Relaxed structures: FrCsAt2

Biaxial strain was applied to FrCsAt2 in the (001) plane. Positive strain is tensile. The atoms and the rest of the lattice relaxed, so that the only stress is the imposed one.

FrCsAt2 (P4/mmm), relaxed in optB86b-vdW (VASP):
{"group": "P4/mmm", "cell": {"a": 6.603, "c": 4.67}, "sites": [["At", "2e", 0, 0.5, 0.5], ["Cs", "1a", 0, 0, 0], ["Fr", "1c", 0.5, 0.5, 0]]}

FrCsAt2 (P4/mmm), relaxed in r2SCAN+rVV10+SOC (our DFT code):
{"group": "P4/mmm", "cell": {"a": 6.623, "c": 4.684}, "sites": [["At", "2e", 0, 0.5, 0.5], ["Cs", "1a", 0, 0, 0], ["Fr", "1c", 0.5, 0.5, 0]]}

FrCsAt2 (P4/mmm), -1.6% biaxial strain in the (001) plane, relaxed in r2SCAN (our DFT code):
{"group": "P4/mmm", "cell": {"a": 6.624, "c": 4.805}, "sites": [["At", "2e", 0, 0.5, 0.5], ["Cs", "1a", 0, 0, 0], ["Fr", "1c", 0.5, 0.5, 0]]}

FrCsAt2 (P4/mmm), -1.6% biaxial strain in the (001) plane, relaxed in PBEsol (our DFT code):
{"group": "P4/mmm", "cell": {"a": 6.464, "c": 4.694}, "sites": [["At", "2e", 0, 0.5, 0.5], ["Cs", "1a", 0, 0, 0], ["Fr", "1c", 0.5, 0.5, 0]]}

FrCsAt2 (P4/mmm), -1.6% biaxial strain in the (001) plane, relaxed in optB86b-vdW (VASP):
{"group": "P4/mmm", "cell": {"a": 6.497, "c": 4.721}, "sites": [["At", "2e", 0, 0.5, 0.5], ["Cs", "1a", 0, 0, 0], ["Fr", "1c", 0.5, 0.5, 0]]}

FrCsAt2 (P4/mmm), -1.6% biaxial strain in the (001) plane, relaxed in r2SCAN+rVV10+SOC (our DFT code):
{"group": "P4/mmm", "cell": {"a": 6.517, "c": 4.738}, "sites": [["At", "2e", 0, 0.5, 0.5], ["Cs", "1a", 0, 0, 0], ["Fr", "1c", 0.5, 0.5, 0]]}

FrCsAt2 (P4/mmm), -0.8% biaxial strain in the (001) plane, relaxed in r2SCAN (our DFT code):
{"group": "P4/mmm", "cell": {"a": 6.677, "c": 4.782}, "sites": [["At", "2e", 0, 0.5, 0.5], ["Cs", "1a", 0, 0, 0], ["Fr", "1c", 0.5, 0.5, 0]]}

FrCsAt2 (P4/mmm), -0.8% biaxial strain in the (001) plane, relaxed in PBEsol (our DFT code):
{"group": "P4/mmm", "cell": {"a": 6.516, "c": 4.669}, "sites": [["At", "2e", 0, 0.5, 0.5], ["Cs", "1a", 0, 0, 0], ["Fr", "1c", 0.5, 0.5, 0]]}

FrCsAt2 (P4/mmm), -0.8% biaxial strain in the (001) plane, relaxed in optB86b-vdW (VASP):
{"group": "P4/mmm", "cell": {"a": 6.55, "c": 4.695}, "sites": [["At", "2e", 0, 0.5, 0.5], ["Cs", "1a", 0, 0, 0], ["Fr", "1c", 0.5, 0.5, 0]]}

FrCsAt2 (P4/mmm), -0.8% biaxial strain in the (001) plane, relaxed in r2SCAN+rVV10+SOC (our DFT code):
{"group": "P4/mmm", "cell": {"a": 6.57, "c": 4.71}, "sites": [["At", "2e", 0, 0.5, 0.5], ["Cs", "1a", 0, 0, 0], ["Fr", "1c", 0.5, 0.5, 0]]}

FrCsAt2 (P4/mmm), +0.8% biaxial strain in the (001) plane, relaxed in r2SCAN (our DFT code):
{"group": "P4/mmm", "cell": {"a": 6.785, "c": 4.74}, "sites": [["At", "2e", 0, 0.5, 0.5], ["Cs", "1a", 0, 0, 0], ["Fr", "1c", 0.5, 0.5, 0]]}

FrCsAt2 (P4/mmm), +0.8% biaxial strain in the (001) plane, relaxed in PBEsol (our DFT code):
{"group": "P4/mmm", "cell": {"a": 6.621, "c": 4.623}, "sites": [["At", "2e", 0, 0.5, 0.5], ["Cs", "1a", 0, 0, 0], ["Fr", "1c", 0.5, 0.5, 0]]}

FrCsAt2 (P4/mmm), +0.8% biaxial strain in the (001) plane, relaxed in optB86b-vdW (VASP):
{"group": "P4/mmm", "cell": {"a": 6.656, "c": 4.647}, "sites": [["At", "2e", 0, 0.5, 0.5], ["Cs", "1a", 0, 0, 0], ["Fr", "1c", 0.5, 0.5, 0]]}

FrCsAt2 (P4/mmm), +0.8% biaxial strain in the (001) plane, relaxed in r2SCAN+rVV10+SOC (our DFT code):
{"group": "P4/mmm", "cell": {"a": 6.676, "c": 4.659}, "sites": [["At", "2e", 0, 0.5, 0.5], ["Cs", "1a", 0, 0, 0], ["Fr", "1c", 0.5, 0.5, 0]]}

FrCsAt2 (P4/mmm), +1.6% biaxial strain in the (001) plane, relaxed in r2SCAN (our DFT code):
{"group": "P4/mmm", "cell": {"a": 6.839, "c": 4.721}, "sites": [["At", "2e", 0, 0.5, 0.5], ["Cs", "1a", 0, 0, 0], ["Fr", "1c", 0.5, 0.5, 0]]}

FrCsAt2 (P4/mmm), +1.6% biaxial strain in the (001) plane, relaxed in PBEsol (our DFT code):
{"group": "P4/mmm", "cell": {"a": 6.674, "c": 4.603}, "sites": [["At", "2e", 0, 0.5, 0.5], ["Cs", "1a", 0, 0, 0], ["Fr", "1c", 0.5, 0.5, 0]]}

FrCsAt2 (P4/mmm), +1.6% biaxial strain in the (001) plane, relaxed in optB86b-vdW (VASP):
{"group": "P4/mmm", "cell": {"a": 6.709, "c": 4.626}, "sites": [["At", "2e", 0, 0.5, 0.5], ["Cs", "1a", 0, 0, 0], ["Fr", "1c", 0.5, 0.5, 0]]}

FrCsAt2 (P4/mmm), +1.6% biaxial strain in the (001) plane, relaxed in r2SCAN+rVV10+SOC (our DFT code):
{"group": "P4/mmm", "cell": {"a": 6.729, "c": 4.636}, "sites": [["At", "2e", 0, 0.5, 0.5], ["Cs", "1a", 0, 0, 0], ["Fr", "1c", 0.5, 0.5, 0]]}

FrCsAt2 (P4/mmm), +1.6% biaxial strain in the (001) plane, other dimensions held, relaxed in r2SCAN (our DFT code):
{"group": "P4/mmm", "cell": {"a": 6.839, "c": 4.76}, "sites": [["At", "2e", 0, 0.5, 0.5], ["Cs", "1a", 0, 0, 0], ["Fr", "1c", 0.5, 0.5, 0]]}

FrCsAt2 (P4/mmm), +1.6% biaxial strain in the (001) plane, other dimensions held, relaxed in PBEsol (our DFT code):
{"group": "P4/mmm", "cell": {"a": 6.674, "c": 4.645}, "sites": [["At", "2e", 0, 0.5, 0.5], ["Cs", "1a", 0, 0, 0], ["Fr", "1c", 0.5, 0.5, 0]]}

FrCsAt2 (P4/mmm), +1.6% biaxial strain in the (001) plane, other dimensions held, relaxed in optB86b-vdW (VASP):
{"group": "P4/mmm", "cell": {"a": 6.709, "c": 4.67}, "sites": [["At", "2e", 0, 0.5, 0.5], ["Cs", "1a", 0, 0, 0], ["Fr", "1c", 0.5, 0.5, 0]]}

FrCsAt2 (P4/mmm), +1.6% biaxial strain in the (001) plane, other dimensions held, relaxed in r2SCAN+rVV10+SOC (our DFT code):
{"group": "P4/mmm", "cell": {"a": 6.729, "c": 4.684}, "sites": [["At", "2e", 0, 0.5, 0.5], ["Cs", "1a", 0, 0, 0], ["Fr", "1c", 0.5, 0.5, 0]]}
